Relaxed structures from a DFT study of the gas-phase ligand exchange Al(CH3)2Cl + Si2H6 → AlH(CH3)Cl + CH3SiH2SiH3

They can include metastable forms and fragments. Learned potentials proposed many of the starting structures.

The products' complex (1 Al, 2 C, 1 Cl, 12 H and 2 Si atoms, singlet), relaxed in ωB97X-D3(BJ):
18
pbc="F F F"
Al 1.09 0.369 1.481
C 0.759 -1.05 2.766
H -0.268 -1.441 2.684
H 0.882 -0.675 3.797
H 1.458 -1.894 2.64
C -1.851 -0.856 -0.872
H -1.932 -1.88 -0.478
H -2.47 -0.788 -1.781
H -2.251 -0.153 -0.128
Cl -0.494 1.791 1.239
Si 0.289 1.736 -2.059
H 1.447 2.35 -1.368
H -0.935 2.552 -1.878
H 0.589 1.646 -3.515
Si -0.084 -0.434 -1.287
H 0.5 -1.444 -2.212
H 2.515 0.876 1.021
H 0.756 -0.704 -0.05
